Relaxed structures: P4/mmm TaRu(101) on Fm-3m Cu(110)

2 cells of TaRu(101) on 3 of Cu(110), with [10-1] along [1-1-2]; the film is strained by +1.6% and −3.8% in the plane and +1.3% along its normal. The learned potential PET-MAD placed the film on the substrate, for up to three pairs of terminations. DFT then relaxed up to 6 Å on each side of the interface, with the rest of the substrate held and the rest of the film rigid, and the same atoms of each slab alone.

The interface (30 Cu, 12 Ru and 12 Ta atoms), relaxed in r2SCAN+rVV10:
54
Lattice="2.5239 3.5694 0 -5.0479 3.5694 0 0 0 38.4" pbc="T T F"
Cu -1.258 1.783 6.951
Cu -3.782 5.352 6.951
Cu -1.258 5.352 6.951
Cu -5.044 3.568 8.086
Cu -2.52 3.568 8.086
Cu 0.004 3.568 8.086
Cu -1.257 1.785 9.384
Cu -3.781 5.354 9.384
Cu -1.257 5.354 9.384
Cu -5.046 3.569 10.619
Cu -2.523 3.569 10.619
Cu 0.001 3.569 10.619
Cu -1.262 1.785 11.857
Cu 1.262 1.785 11.857
Cu -1.262 5.354 11.857
Cu -0.002 0.001 13.113
Cu -2.526 3.569 13.116
Cu -0.004 3.567 13.113
Cu -1.278 1.778 14.374
Cu -3.782 5.359 14.374
Cu -1.268 5.353 14.366
Cu 0 0.029 15.603
Cu -0.017 3.537 15.602
Cu -2.534 3.566 15.632
Cu -1.3 1.737 16.925
Cu 1.276 1.827 16.929
Cu -1.277 5.35 16.871
Cu -4.975 3.584 18.038
Cu -0.103 3.554 18.035
Cu -2.541 3.558 18.128
Ta -1.283 5.333 19.808
Ta 1.245 3.537 20.154
Ru -1.292 2.601 20.259
Ru -3.786 4.481 20.271
Ta -2.54 3.538 22.326
Ta -0.019 1.755 22.43
Ru -0.036 4.435 22.36
Ru -2.525 6.21 22.365
Ru -1.267 2.685 24.526
Ru -3.774 4.452 24.523
Ta 1.278 3.587 24.749
Ta -1.244 5.377 24.742
Ta 0.296 2.201 26.981
Ta -2.228 3.985 26.981
Ru 0.296 4.878 26.981
Ru -2.228 6.662 26.981
Ru -0.937 3.137 29.272
Ta 1.588 4.027 29.27
Ru -3.461 4.922 29.272
Ta -0.936 5.812 29.27
Ru 0.328 4.927 31.343
Ru -2.196 6.712 31.343
Ta 0.327 2.246 31.585
Ta -2.197 4.031 31.585

The strained slab of P4/mmm TaRu(101) alone (12 Ru and 12 Ta atoms), relaxed in r2SCAN+rVV10:
24
Lattice="2.5239 3.5694 0 -5.0479 3.5694 0 0 0 25.6" pbc="T T F"
Ta 0.967 3.162 6.974
Ta -1.557 4.946 6.974
Ru -1.556 2.27 7.249
Ru -4.08 4.054 7.249
Ta -0.303 1.366 9.306
Ta -2.827 3.15 9.306
Ru -0.305 4.04 9.299
Ru -2.829 5.825 9.299
Ru -1.542 2.29 11.474
Ru -4.066 4.074 11.474
Ta 0.992 3.197 11.686
Ta -1.532 4.982 11.686
Ta 0.009 1.807 13.927
Ta -2.515 3.592 13.927
Ru 0.009 4.484 13.927
Ru -2.515 6.269 13.927
Ru -1.224 2.744 16.218
Ta 1.301 3.633 16.215
Ru -3.748 4.528 16.218
Ta -1.223 5.418 16.215
Ru 0.041 4.533 18.288
Ru -2.483 6.318 18.288
Ta 0.04 1.852 18.531
Ta -2.484 3.637 18.531
